Relaxed structures from a DFT study of the L12 Al3Sc(111) / 8.1 H atoms per nm² / L12 Al3Sc(111) junction

They can include metastable forms and reference structures, such as a clean host or a free molecule. Learned potentials proposed many of the starting structures, and made any amorphous part.

The stack (Al90H7Sc30), relaxed in r2SCAN under constraints:
127
Lattice="10.0101 0 0 -5.005 8.669 0 0 0 35" pbc="T T F"
Al 1.668 0 6.5
Sc 6.673 0 6.5
Al -0.834 1.445 6.5
Al 4.171 1.445 6.5
Sc 1.668 2.89 6.5
Al 6.673 2.89 6.5
Al -0.834 4.335 6.5
Al 4.171 4.335 6.5
Sc -3.337 5.779 6.5
Al 1.668 5.779 6.5
Al -0.834 7.224 6.5
Al 4.171 7.224 6.5
Sc 3.337 0 8.859
Al 8.342 0 8.859
Al 0.834 1.445 8.859
Al 5.839 1.445 8.859
Sc -1.668 2.89 8.859
Al 3.337 2.89 8.859
Al 0.834 4.335 8.859
Al 5.839 4.335 8.859
Al -1.668 5.779 8.859
Sc 3.337 5.779 8.859
Al -4.171 7.224 8.859
Al 0.834 7.224 8.859
Sc 0 0.001 11.244
Al 4.997 0.003 11.232
Al 7.513 1.435 11.216
Al 2.508 1.457 11.215
Al -0.006 2.889 11.234
Sc 5.002 2.891 11.246
Al -2.496 4.327 11.221
Al 2.496 4.343 11.232
Al 4.992 5.778 11.22
Al -2.496 7.228 11.218
Al 2.496 7.219 11.23
Sc -0.001 5.779 11.266
Al 1.736 0.036 13.533
Al 6.738 2.857 13.537
Sc 6.656 0.002 13.609
Al -0.812 1.417 13.624
Al 4.187 1.475 13.626
Sc 1.666 2.898 13.61
Al -0.83 4.312 13.625
Al 4.134 4.347 13.599
Sc 6.662 5.779 13.582
Al -0.829 7.234 13.616
Al 4.135 7.201 13.578
Al 1.666 5.782 13.672
H 6.568 5.76 15.499
Al 5.811 4.055 15.714
Al -4.205 7.509 15.713
Al -1.492 5.765 15.883
Al 3.29 8.61 15.88
Sc 3.344 0.018 16.029
Al 5.824 1.396 16.019
Al 0.896 1.509 16.006
Al 3.296 2.875 16.004
Al 0.874 4.346 16.03
Al 0.865 7.216 16.035
Sc 8.354 2.811 16.066
Sc 3.469 5.787 16.135
H 7.392 4.331 16.729
H -2.634 7.2 16.72
H 8.613 1.135 17.229
H 5.106 4.724 17.215
H 5.097 6.846 17.209
H -1.69 5.782 17.756
Sc 4.957 8.667 18.346
Al 5.025 0.028 18.431
Al 2.51 1.464 18.441
Sc 5.012 2.966 18.378
Al 0.061 2.927 18.463
Al 2.499 4.342 18.467
Sc 0.053 5.802 18.462
Al 2.486 7.232 18.471
Al 7.449 1.511 18.567
Al -2.387 4.267 18.61
Al -2.414 7.342 18.599
Al 4.969 5.807 18.714
Al 1.651 0.042 20.841
Sc 6.676 0.018 20.832
Al -0.825 1.479 20.814
Al 4.176 1.459 20.803
Sc 1.681 2.912 20.837
Al 1.699 5.802 20.849
Al 6.653 2.906 20.878
Al 4.18 4.326 20.872
Al -0.801 4.365 20.866
Sc -3.321 5.806 20.868
Al -0.81 7.245 20.854
Al 4.181 7.284 20.873
Sc 3.349 0.027 23.195
Al 8.353 0.03 23.222
Al 0.843 1.466 23.214
Al 5.847 1.47 23.215
Sc -1.653 2.913 23.202
Al 3.35 2.908 23.222
Al 0.851 4.358 23.225
Al 5.847 4.356 23.228
Al -1.649 5.806 23.227
Sc 3.349 5.802 23.209
Al 0.849 7.248 23.224
Al -4.165 7.257 23.221
Sc 0.013 0.024 25.589
Al 5.018 0.024 25.589
Al 2.515 1.469 25.589
Al 7.52 1.469 25.589
Al 0.013 2.914 25.589
Sc 5.018 2.914 25.589
Al -2.49 4.359 25.589
Al 2.515 4.359 25.589
Sc 0.013 5.804 25.589
Al 5.018 5.804 25.589
Al -2.49 7.249 25.589
Al 2.515 7.249 25.589
Al 1.681 0.024 27.949
Sc 6.686 0.024 27.949
Al -0.821 1.469 27.949
Al 4.184 1.469 27.949
Sc 1.681 2.914 27.949
Al 6.686 2.914 27.949
Al -0.821 4.359 27.949
Al 4.184 4.359 27.949
Sc -3.324 5.804 27.949
Al 1.681 5.804 27.949
Al -0.821 7.249 27.949
Al 4.184 7.249 27.949

The stack (Al90H7Sc30), relaxed in r2SCAN under constraints:
127
Lattice="10.0101 0 0 -5.005 8.669 0 0 0 35" pbc="T T F"
Al 1.668 0 6.5
Sc 6.673 0 6.5
Al -0.834 1.445 6.5
Al 4.171 1.445 6.5
Sc 1.668 2.89 6.5
Al 6.673 2.89 6.5
Al -0.834 4.335 6.5
Al 4.171 4.335 6.5
Sc -3.337 5.779 6.5
Al 1.668 5.779 6.5
Al -0.834 7.224 6.5
Al 4.171 7.224 6.5
Sc 3.337 0 8.859
Al 8.342 0 8.859
Al 0.834 1.445 8.859
Al 5.839 1.445 8.859
Sc -1.668 2.89 8.859
Al 3.337 2.89 8.859
Al 0.834 4.335 8.859
Al 5.839 4.335 8.859
Al -1.668 5.779 8.859
Sc 3.337 5.779 8.859
Al -4.171 7.224 8.859
Al 0.834 7.224 8.859
Sc 0 0.001 11.244
Al 4.996 0.003 11.232
Al 7.513 1.435 11.216
Al 2.508 1.457 11.215
Al -0.006 2.889 11.234
Sc 5.002 2.891 11.246
Al -2.496 4.327 11.221
Al 2.496 4.343 11.232
Al 4.992 5.778 11.22
Al -2.496 7.228 11.217
Al 2.495 7.219 11.23
Sc -0.002 5.779 11.266
Al 1.736 0.036 13.533
Al 6.738 2.857 13.537
Sc 6.656 0.002 13.609
Al -0.812 1.417 13.624
Al 4.187 1.476 13.626
Sc 1.666 2.898 13.61
Al -0.83 4.312 13.626
Al 4.134 4.347 13.599
Sc 6.662 5.779 13.582
Al -0.829 7.233 13.617
Al 4.135 7.201 13.578
Al 1.666 5.782 13.672
H 6.566 5.761 15.498
Al 5.81 4.055 15.714
Al -4.205 7.51 15.712
Al -1.493 5.765 15.884
Al 3.29 8.61 15.88
Sc 3.345 0.017 16.03
Al 5.824 1.396 16.019
Al 0.897 1.509 16.006
Al 3.296 2.875 16.004
Al 0.874 4.346 16.031
Al 0.865 7.216 16.036
Sc 8.354 2.812 16.066
Sc 3.469 5.787 16.135
H 7.395 4.334 16.728
H -2.631 7.197 16.719
H 8.615 1.136 17.228
H 5.108 4.724 17.216
H 5.099 6.846 17.209
H -1.687 5.783 17.76
Sc 4.959 8.667 18.346
Al 5.027 0.028 18.431
Al 2.512 1.464 18.442
Sc 5.015 2.966 18.377
Al 0.063 2.927 18.463
Al 2.501 4.342 18.467
Sc 0.055 5.802 18.463
Al 2.488 7.232 18.472
Al 7.451 1.511 18.567
Al -2.385 4.267 18.611
Al -2.411 7.342 18.6
Al 4.972 5.807 18.715
Al 1.654 0.042 20.842
Sc 6.678 0.018 20.833
Al -0.823 1.479 20.815
Al 4.178 1.459 20.803
Sc 1.683 2.912 20.837
Al 1.701 5.802 20.85
Al 6.655 2.906 20.878
Al 4.182 4.326 20.873
Al -0.799 4.365 20.867
Sc -3.319 5.805 20.869
Al -0.808 7.245 20.855
Al 4.183 7.284 20.873
Sc 3.351 0.027 23.195
Al 8.355 0.03 23.222
Al 0.845 1.467 23.214
Al 5.849 1.47 23.216
Sc -1.651 2.913 23.203
Al 3.352 2.908 23.223
Al 0.853 4.358 23.226
Al 5.848 4.356 23.229
Al -1.647 5.806 23.227
Sc 3.351 5.802 23.209
Al 0.851 7.248 23.224
Al -4.163 7.257 23.221
Sc 0.015 0.024 25.59
Al 5.02 0.024 25.59
Al 2.517 1.469 25.59
Al 7.522 1.469 25.59
Al 0.015 2.914 25.59
Sc 5.02 2.914 25.59
Al -2.488 4.359 25.59
Al 2.517 4.359 25.59
Sc 0.015 5.804 25.59
Al 5.02 5.804 25.59
Al -2.488 7.249 25.59
Al 2.517 7.249 25.59
Al 1.683 0.024 27.949
Sc 6.688 0.024 27.949
Al -0.82 1.469 27.949
Al 4.186 1.469 27.949
Sc 1.683 2.914 27.949
Al 6.688 2.914 27.949
Al -0.82 4.359 27.949
Al 4.186 4.359 27.949
Sc -3.322 5.804 27.949
Al 1.683 5.804 27.949
Al -0.82 7.249 27.949
Al 4.186 7.249 27.949

The stack (Al90H7Sc30), relaxed in r2SCAN under constraints:
127
Lattice="10.0101 0 0 -5.005 8.669 0 0 0 35" pbc="T T F"
Al 1.668 0 6.5
Sc 6.673 0 6.5
Al -0.834 1.445 6.5
Al 4.171 1.445 6.5
Sc 1.668 2.89 6.5
Al 6.673 2.89 6.5
Al -0.834 4.335 6.5
Al 4.171 4.335 6.5
Sc -3.337 5.779 6.5
Al 1.668 5.779 6.5
Al -0.834 7.224 6.5
Al 4.171 7.224 6.5
Sc 3.337 0 8.859
Al 8.342 0 8.859
Al 0.834 1.445 8.859
Al 5.839 1.445 8.859
Sc -1.668 2.89 8.859
Al 3.337 2.89 8.859
Al 0.834 4.335 8.859
Al 5.839 4.335 8.859
Al -1.668 5.779 8.859
Sc 3.337 5.779 8.859
Al -4.171 7.224 8.859
Al 0.834 7.224 8.859
Sc -0.007 0.017 11.237
Al 2.503 1.438 11.226
Al 7.51 1.445 11.219
Al -0.007 2.893 11.237
Sc 4.997 2.874 11.238
Al -2.504 4.347 11.241
Al 2.502 4.338 11.22
Sc 0.017 5.782 11.236
Al 5.018 5.784 11.24
Al 2.51 7.217 11.238
Al -0.005 8.665 11.225
Al -2.513 7.205 11.254
Al 6.729 2.845 13.526
Al 4.106 4.36 13.529
Al 1.679 0.008 13.571
Al 4.182 1.463 13.633
Sc 1.675 2.878 13.605
Al -0.79 4.315 13.571
Al -0.832 7.238 13.57
Al 4.135 7.254 13.573
Sc 1.658 8.668 13.605
Al -0.827 1.442 13.652
Al 1.663 5.784 13.653
Sc 6.656 5.746 13.775
H -2.698 4.843 15.602
H 5.549 5.867 15.607
Al 5.618 3.947 15.694
Al -1.278 5.873 15.842
Al -4.281 7.609 15.844
Al 8.317 0.049 16.026
Al 5.858 1.328 16.043
Al 3.23 2.845 16.04
Al 0.893 4.336 16.028
Sc -1.668 8.664 16.015
Al 0.794 1.561 16.056
Sc 8.237 3.012 16.071
Sc 3.5 5.75 16.071
Al 0.958 7.244 16.054
H -2.589 7.07 16.482
H 6.725 3.812 17.285
H 4.947 4.836 17.285
H -1.77 5.594 17.645
H 5.73 7.043 17.644
Sc 5.081 3.016 18.326
Sc -0.013 5.767 18.437
Sc 5.005 8.649 18.438
Al 5.014 0.014 18.453
Al 7.509 1.387 18.472
Al 2.514 1.458 18.451
Al 0.002 2.879 18.456
Al 2.456 4.306 18.476
Al 2.497 7.216 18.455
Al -2.459 7.299 18.576
Al -2.391 4.254 18.75
Al 4.885 5.833 18.752
Al 4.173 1.442 20.8
Al 9.161 1.441 20.842
Al 1.679 5.76 20.842
Al 1.66 0.001 20.862
Al 6.646 2.849 20.874
Sc 1.652 2.864 20.855
Al -0.797 4.344 20.917
Al 4.153 4.288 20.873
Sc 6.668 5.768 20.91
Al -0.823 7.215 20.861
Al 4.165 7.258 20.917
Sc 1.659 8.64 20.854
Al 0.826 1.426 23.233
Al 5.828 1.428 23.233
Al 3.331 2.868 23.233
Sc 8.335 2.871 23.221
Al 0.834 4.317 23.246
Al 5.827 4.309 23.246
Sc 3.329 5.762 23.221
Al 0.826 7.204 23.232
Sc -1.671 8.658 23.209
Al 3.325 8.658 23.247
Al -1.667 5.765 23.252
Al 5.83 7.217 23.252
Al 2.496 1.43 25.608
Al 7.502 1.43 25.608
Al -0.006 2.874 25.608
Sc 4.999 2.874 25.608
Al 2.496 4.319 25.608
Al 7.502 4.319 25.608
Sc -0.006 5.764 25.608
Al 4.999 5.764 25.608
Al -2.509 7.209 25.608
Al 2.496 7.209 25.608
Al -0.006 8.654 25.608
Sc 4.999 8.654 25.608
Al 4.165 1.43 27.967
Al 9.17 1.43 27.967
Sc 1.662 2.874 27.967
Al 6.667 2.874 27.967
Al -0.84 4.319 27.967
Al 4.165 4.319 27.967
Al 1.662 5.764 27.967
Sc 6.667 5.764 27.967
Al -0.84 7.209 27.967
Al 4.165 7.209 27.967
Al -3.343 8.654 27.967
Sc 1.662 8.654 27.967

The stack (Al90H7Sc30), relaxed in r2SCAN under constraints:
127
Lattice="10.0101 0 0 -5.005 8.669 0 0 0 35" pbc="T T F"
Al 1.668 0 6.5
Sc 6.673 0 6.5
Al -0.834 1.445 6.5
Al 4.171 1.445 6.5
Sc 1.668 2.89 6.5
Al 6.673 2.89 6.5
Al -0.834 4.335 6.5
Al 4.171 4.335 6.5
Sc -3.337 5.779 6.5
Al 1.668 5.779 6.5
Al -0.834 7.224 6.5
Al 4.171 7.224 6.5
Sc 3.337 0 8.859
Al 8.342 0 8.859
Al 0.834 1.445 8.859
Al 5.839 1.445 8.859
Sc -1.668 2.89 8.859
Al 3.337 2.89 8.859
Al 0.834 4.335 8.859
Al 5.839 4.335 8.859
Al -1.668 5.779 8.859
Sc 3.337 5.779 8.859
Al -4.171 7.224 8.859
Al 0.834 7.224 8.859
Sc 0 0.001 11.241
Al 5.003 0.003 11.233
Al 2.507 1.447 11.227
Al 7.509 1.442 11.222
Al 0.004 2.888 11.225
Sc 5.003 2.888 11.248
Al -2.497 4.328 11.221
Al 2.502 4.338 11.236
Sc 0.002 5.781 11.248
Al 5 5.779 11.223
Al -2.499 7.23 11.223
Al 2.5 7.22 11.227
Al 1.696 0.021 13.574
Sc 6.674 0.005 13.608
Al -0.824 1.427 13.601
Al 4.173 1.452 13.635
Sc 1.668 2.895 13.621
Al 6.687 2.879 13.584
Al -0.828 4.319 13.586
Al 4.146 4.342 13.594
Sc -3.333 5.778 13.583
Al 1.664 5.78 13.635
Al 4.14 7.211 13.578
Al -0.828 7.252 13.593
Al -4.195 7.277 15.735
Al 5.811 4.205 15.842
Al -1.54 5.744 15.844
Al 8.318 0.003 15.979
Al 5.838 1.429 15.987
Al 0.841 1.461 15.985
Sc -1.641 2.846 15.981
Al 3.331 2.886 16.005
Al 0.859 4.328 16.008
Al 0.845 7.217 15.983
Sc 3.388 5.806 16.073
Sc -1.717 8.647 16.066
H -2.517 4.358 16.643
H 4.951 6.644 17.238
H -3.206 7.705 17.239
H 5.838 4.483 17.749
H -1.791 5.848 17.75
Al 5.101 0.022 18.297
Sc -4.947 8.577 18.323
Al 7.526 1.428 18.411
Al 0 2.853 18.42
Sc 4.985 2.907 18.406
Al 2.453 4.302 18.414
Sc 0.003 5.774 18.406
Al 2.45 7.261 18.441
Al 2.492 1.506 18.453
Al 7.584 4.188 18.554
Al 4.72 5.694 18.735
Al -2.276 7.425 18.738
H -3.459 5.999 18.958
H -0.172 8.663 20.142
Sc 6.616 0.026 20.825
Al 1.633 0.052 20.847
Al 9.154 1.459 20.785
Sc 1.64 2.92 20.837
Al 6.642 2.901 20.838
Al -0.85 4.326 20.837
Al 1.678 5.794 20.821
Al 4.129 1.533 20.902
Al 4.144 4.309 20.92
Sc 6.638 5.816 20.87
Al 4.134 7.285 20.855
Al -0.804 7.112 20.979
Sc 3.291 0.021 23.229
Al 8.306 0.03 23.229
Al 0.789 1.469 23.227
Al 5.798 1.468 23.231
Sc 8.308 2.903 23.196
Al 5.798 4.342 23.238
Al 0.795 4.367 23.219
Sc 3.302 5.809 23.216
Al 0.809 7.248 23.247
Al 5.795 7.257 23.236
Al 3.286 2.914 23.257
Al -1.708 5.784 23.261
Al 4.969 0.02 25.605
Sc 9.974 0.02 25.605
Al 2.467 1.465 25.605
Al 7.472 1.465 25.605
Al -0.036 2.91 25.605
Sc 4.969 2.91 25.605
Al 2.467 4.355 25.605
Al 7.472 4.355 25.605
Sc -0.036 5.8 25.605
Al 4.969 5.8 25.605
Al -2.538 7.244 25.605
Al 2.467 7.244 25.605
Al 1.633 0.02 27.964
Sc 6.638 0.02 27.964
Al 4.135 1.465 27.964
Al 9.14 1.465 27.964
Sc 1.633 2.91 27.964
Al 6.638 2.91 27.964
Al -0.87 4.355 27.964
Al 4.135 4.355 27.964
Al 1.633 5.8 27.964
Sc 6.638 5.8 27.964
Al -0.87 7.244 27.964
Al 4.135 7.244 27.964

The stack (Al90H7Sc30), relaxed in r2SCAN under constraints:
127
Lattice="10.0101 0 0 -5.005 8.669 0 0 0 35" pbc="T T F"
Al 1.668 0 6.5
Sc 6.673 0 6.5
Al -0.834 1.445 6.5
Al 4.171 1.445 6.5
Sc 1.668 2.89 6.5
Al 6.673 2.89 6.5
Al -0.834 4.335 6.5
Al 4.171 4.335 6.5
Sc -3.337 5.779 6.5
Al 1.668 5.779 6.5
Al -0.834 7.224 6.5
Al 4.171 7.224 6.5
Sc 3.337 0 8.859
Al 8.342 0 8.859
Al 0.834 1.445 8.859
Al 5.839 1.445 8.859
Sc -1.668 2.89 8.859
Al 3.337 2.89 8.859
Al 0.834 4.335 8.859
Al 5.839 4.335 8.859
Al -1.668 5.779 8.859
Sc 3.337 5.779 8.859
Al -4.171 7.224 8.859
Al 0.834 7.224 8.859
Al 5.003 -0.001 11.227
Al 7.515 1.431 11.217
Al 2.506 1.456 11.215
Al -0.009 2.888 11.233
Sc 5.006 2.891 11.241
Al -2.496 4.33 11.216
Al 2.494 4.341 11.233
Al 4.99 5.781 11.222
Al -2.496 7.233 11.218
Al 2.496 7.216 11.236
Sc -0.004 5.779 11.262
Sc 5.003 8.667 11.253
Al 1.727 0.036 13.547
Al 6.738 2.854 13.532
Al 4.193 1.448 13.589
Al 9.192 1.414 13.634
Sc 1.654 2.895 13.614
Al -0.831 4.326 13.617
Al 4.135 4.347 13.592
Sc 6.659 5.788 13.575
Al -0.826 7.237 13.614
Al 4.123 7.208 13.616
Sc 1.662 8.667 13.617
Al 1.664 5.783 13.667
H 6.512 5.797 15.489
Al 5.836 4.071 15.7
Al -4.221 7.514 15.728
Al 3.349 2.796 15.845
Al -1.492 5.785 15.89
Sc 3.35 0.02 16.038
Al 8.295 0.013 16.008
Al 5.861 1.4 16.029
Sc -1.65 2.868 16.033
Al 0.848 4.35 16.018
Al 0.873 7.222 16.031
Al 0.859 1.51 16.05
Sc 3.435 5.734 16.16
H 7.403 4.374 16.715
H -2.608 7.178 16.712
H 3.43 3.905 17.237
H 5.179 4.768 17.212
H 5.114 6.88 17.251
H -1.683 5.782 17.791
Sc 4.967 2.982 18.35
Al 5.037 0.036 18.447
Al 7.514 1.468 18.45
Al 0.043 2.89 18.436
Sc 5.013 8.639 18.389
Al 2.505 1.436 18.466
Sc 0.068 5.801 18.467
Al 2.504 7.265 18.477
Al -2.388 4.253 18.614
Al 2.474 4.437 18.639
Al -2.389 7.332 18.611
Al 5.003 5.819 18.739
Sc 6.685 0.03 20.839
Al -0.821 1.475 20.815
Al 4.187 1.458 20.816
Sc 1.684 2.906 20.844
Al 1.668 0.037 20.861
Al 6.664 2.894 20.851
Al 4.194 4.326 20.89
Al -0.796 4.357 20.863
Sc -3.306 5.804 20.89
Al 1.684 5.822 20.897
Al -0.797 7.248 20.869
Al 4.184 7.283 20.884
Sc 3.357 0.026 23.211
Al 8.361 0.033 23.231
Al 0.85 1.466 23.224
Al 5.853 1.474 23.22
Sc -1.647 2.914 23.205
Al 3.357 2.908 23.232
Al 0.859 4.357 23.238
Al 5.858 4.353 23.238
Al -1.636 5.804 23.239
Sc 3.36 5.806 23.223
Al -4.154 7.257 23.238
Al 0.857 7.256 23.241
Sc 0.021 0.025 25.601
Al 5.026 0.025 25.601
Al 2.523 1.47 25.601
Al 7.528 1.47 25.601
Al 0.021 2.915 25.601
Sc 5.026 2.915 25.601
Al -2.482 4.36 25.601
Al 2.523 4.36 25.601
Sc 0.021 5.805 25.601
Al 5.026 5.805 25.601
Al -2.482 7.249 25.601
Al 2.523 7.249 25.601
Al 1.689 0.025 27.96
Sc 6.694 0.025 27.96
Al -0.813 1.47 27.96
Al 4.192 1.47 27.96
Sc 1.689 2.915 27.96
Al 6.694 2.915 27.96
Al -0.813 4.36 27.96
Al 4.192 4.36 27.96
Sc -3.316 5.805 27.96
Al 1.689 5.805 27.96
Al -0.813 7.249 27.96
Al 4.192 7.249 27.96

The stack (Al90H7Sc30), relaxed in r2SCAN under constraints:
127
Lattice="10.0101 0 0 -5.005 8.669 0 0 0 35" pbc="T T F"
Al 1.668 0 6.5
Sc 6.673 0 6.5
Al -0.834 1.445 6.5
Al 4.171 1.445 6.5
Sc 1.668 2.89 6.5
Al 6.673 2.89 6.5
Al -0.834 4.335 6.5
Al 4.171 4.335 6.5
Sc -3.337 5.779 6.5
Al 1.668 5.779 6.5
Al -0.834 7.224 6.5
Al 4.171 7.224 6.5
Sc 3.337 0 8.859
Al 8.342 0 8.859
Al 0.834 1.445 8.859
Al 5.839 1.445 8.859
Sc -1.668 2.89 8.859
Al 3.337 2.89 8.859
Al 0.834 4.335 8.859
Al 5.839 4.335 8.859
Al -1.668 5.779 8.859
Sc 3.337 5.779 8.859
Al -4.171 7.224 8.859
Al 0.834 7.224 8.859
Al 2.505 1.439 11.232
Al 7.518 1.448 11.238
Al 0.01 2.882 11.248
Sc 5.007 2.898 11.241
Al -2.488 4.321 11.229
Al 2.486 4.333 11.221
Sc 0 5.777 11.248
Al 4.999 5.789 11.215
Al -2.5 7.231 11.219
Al 2.504 7.212 11.24
Al 0.024 8.666 11.189
Sc 10.002 0.002 11.259
Al 4.25 1.407 13.481
Al 4.116 4.423 13.513
Al -0.843 7.296 13.53
Al 6.7 2.869 13.607
Al -0.81 4.301 13.616
Sc -3.327 5.761 13.588
Al 1.628 5.784 13.633
Al 4.156 7.239 13.622
Al -3.367 8.651 13.596
Sc 1.676 8.662 13.627
Al -0.836 1.462 13.675
Sc 1.723 2.859 13.674
H 3.155 1.863 14.823
H -3.269 5.687 15.506
Al 5.579 4.149 15.712
Al -1.428 5.933 15.723
Al -4.263 7.397 15.896
Sc 3.339 0.11 15.994
Al 8.325 0.062 16.041
Al 5.877 1.401 16.036
Al 0.84 4.332 16.025
Sc 3.295 5.797 16.038
Al 0.854 7.286 16.043
Al 0.74 1.493 16.073
Sc 8.252 3.034 16.144
Al 3.202 2.989 16.223
H 5.083 5.73 16.71
H -2.475 7.181 16.704
H 6.518 3.91 17.216
H -1.655 4.99 17.224
H -4.17 7.257 17.771
Al 4.982 0.042 18.45
Sc 5.032 2.948 18.392
Sc -0.081 5.792 18.391
Al 2.449 7.268 18.447
Sc 9.952 0.077 18.489
Al 2.471 1.506 18.461
Al 7.477 1.464 18.476
Al -0.011 2.926 18.481
Al 2.462 4.399 18.496
Al 4.853 5.854 18.607
Al -2.497 7.412 18.604
Al 7.505 4.325 18.724
Sc 6.645 0.034 20.839
Al 4.14 1.477 20.819
Sc 1.637 2.925 20.85
Al 1.641 5.821 20.828
Al 1.626 0.052 20.873
Al 9.136 1.501 20.861
Al 6.615 2.909 20.883
Al 4.136 4.348 20.864
Al -0.835 4.39 20.881
Sc 6.639 5.826 20.87
Al -0.839 7.259 20.858
Al 4.134 7.276 20.87
Sc 3.308 0.041 23.206
Al 8.307 0.04 23.234
Al 0.803 1.487 23.237
Al 5.804 1.482 23.23
Al 3.309 2.926 23.224
Sc 8.312 2.928 23.216
Al 0.807 4.378 23.232
Al 5.806 4.369 23.233
Al -1.694 5.819 23.233
Sc 3.305 5.817 23.209
Al 0.804 7.26 23.222
Al 5.804 7.27 23.235
Al 4.975 0.039 25.598
Sc 9.98 0.039 25.598
Al 2.472 1.484 25.598
Al 7.477 1.484 25.598
Al -0.031 2.929 25.598
Sc 4.975 2.929 25.598
Al 2.472 4.373 25.598
Al 7.477 4.373 25.598
Sc -0.031 5.818 25.598
Al 4.975 5.818 25.598
Al -2.533 7.263 25.598
Al 2.472 7.263 25.598
Al 1.638 0.039 27.957
Sc 6.643 0.039 27.957
Al 4.14 1.484 27.957
Al 9.145 1.484 27.957
Sc 1.638 2.929 27.957
Al 6.643 2.929 27.957
Al -0.865 4.373 27.957
Al 4.14 4.373 27.957
Al 1.638 5.818 27.957
Sc 6.643 5.818 27.957
Al -0.865 7.263 27.957
Al 4.14 7.263 27.957

The stack (Al90H7Sc30), relaxed in r2SCAN under constraints:
127
Lattice="10.0101 0 0 -5.005 8.669 0 0 0 35" pbc="T T F"
Al 1.668 0 6.5
Sc 6.673 0 6.5
Al -0.834 1.445 6.5
Al 4.171 1.445 6.5
Sc 1.668 2.89 6.5
Al 6.673 2.89 6.5
Al -0.834 4.335 6.5
Al 4.171 4.335 6.5
Sc -3.337 5.779 6.5
Al 1.668 5.779 6.5
Al -0.834 7.224 6.5
Al 4.171 7.224 6.5
Sc 3.337 0 8.859
Al 8.342 0 8.859
Al 0.834 1.445 8.859
Al 5.839 1.445 8.859
Sc -1.668 2.89 8.859
Al 3.337 2.89 8.859
Al 0.834 4.335 8.859
Al 5.839 4.335 8.859
Al -1.668 5.779 8.859
Sc 3.337 5.779 8.859
Al -4.171 7.224 8.859
Al 0.834 7.224 8.859
Sc 10.005 0.001 11.245
Al 2.499 1.449 11.219
Al 7.51 1.444 11.225
Al -0.005 2.888 11.231
Sc 5.005 2.892 11.24
Al -2.498 4.333 11.228
Al 2.505 4.338 11.23
Al 5.002 5.782 11.231
Al -2.503 7.223 11.22
Al 2.507 7.217 11.236
Al 0.007 8.666 11.222
Sc 0.005 5.774 11.25
Al 1.651 0.007 13.571
Al 9.166 1.444 13.611
Al 4.178 1.457 13.567
Sc 1.663 2.887 13.605
Al 6.7 2.886 13.568
Al -0.828 4.33 13.612
Al 4.172 4.345 13.597
Sc -3.329 5.797 13.607
Al 1.686 5.772 13.622
Al -0.818 7.208 13.572
Al 4.157 7.224 13.609
Sc 1.665 8.667 13.613
Al 5.921 4.299 15.837
Al 3.324 2.872 15.932
Sc -1.665 8.658 15.856
Al 8.307 0.003 16.008
Al 0.816 1.441 15.973
Al 5.835 1.473 15.951
Sc -1.667 2.892 16.015
Al 0.851 4.323 16.012
Al -1.647 5.774 15.979
Al 0.847 7.199 15.98
Al -4.182 7.28 15.952
Sc 3.384 5.759 16.053
H 4.817 4.765 17.179
H 3.361 0.08 17.713
Al 5.156 0.062 18.219
Al 2.442 1.618 18.222
Al -2.613 7.074 18.249
Sc 5.046 3.058 18.317
Sc 9.964 0 18.408
Al 7.496 1.472 18.418
Al -0.022 2.892 18.424
Al -2.456 4.324 18.439
Sc -0.02 5.772 18.418
Al 2.477 7.223 18.429
Al 2.45 4.349 18.45
Al 4.922 5.888 18.588
H 4.17 1.501 18.888
H 1.779 0.007 18.969
H -0.923 7.35 18.987
H 4.896 0.092 20.135
H 2.581 1.414 20.139
Al 9.157 1.436 20.822
Sc 1.619 2.899 20.849
Al 6.659 2.88 20.808
Al -0.873 4.33 20.831
Al 4.124 4.34 20.821
Sc 6.623 5.729 20.848
Al 1.63 5.786 20.827
Sc 1.66 8.665 20.84
Al -0.867 7.131 20.948
Al 4.142 7.234 20.872
Al -3.437 8.616 20.948
Al 4.223 1.586 20.967
Al 0.791 1.419 23.237
Al 5.806 1.418 23.248
Sc 8.307 2.86 23.196
Al 0.78 4.328 23.232
Al 5.782 4.284 23.213
Sc 3.284 5.756 23.204
Al 0.791 7.201 23.236
Al 3.31 8.647 23.235
Al 3.283 2.87 23.254
Al -1.719 5.732 23.251
Al 5.783 7.179 23.254
Sc -1.72 8.627 23.262
Al 2.458 1.417 25.61
Al 7.463 1.417 25.61
Al -0.045 2.862 25.61
Sc 4.96 2.862 25.61
Al 2.458 4.307 25.61
Al 7.463 4.307 25.61
Sc -0.045 5.752 25.61
Al 4.96 5.752 25.61
Al -2.547 7.197 25.61
Al 2.458 7.197 25.61
Al -0.045 8.641 25.61
Sc 4.96 8.641 25.61
Al 4.126 1.417 27.969
Al 9.131 1.417 27.969
Sc 1.623 2.862 27.969
Al 6.629 2.862 27.969
Al -0.879 4.307 27.969
Al 4.126 4.307 27.969
Al 1.623 5.752 27.969
Sc 6.629 5.752 27.969
Al -0.879 7.197 27.969
Al 4.126 7.197 27.969
Al -3.382 8.641 27.969
Sc 1.623 8.641 27.969
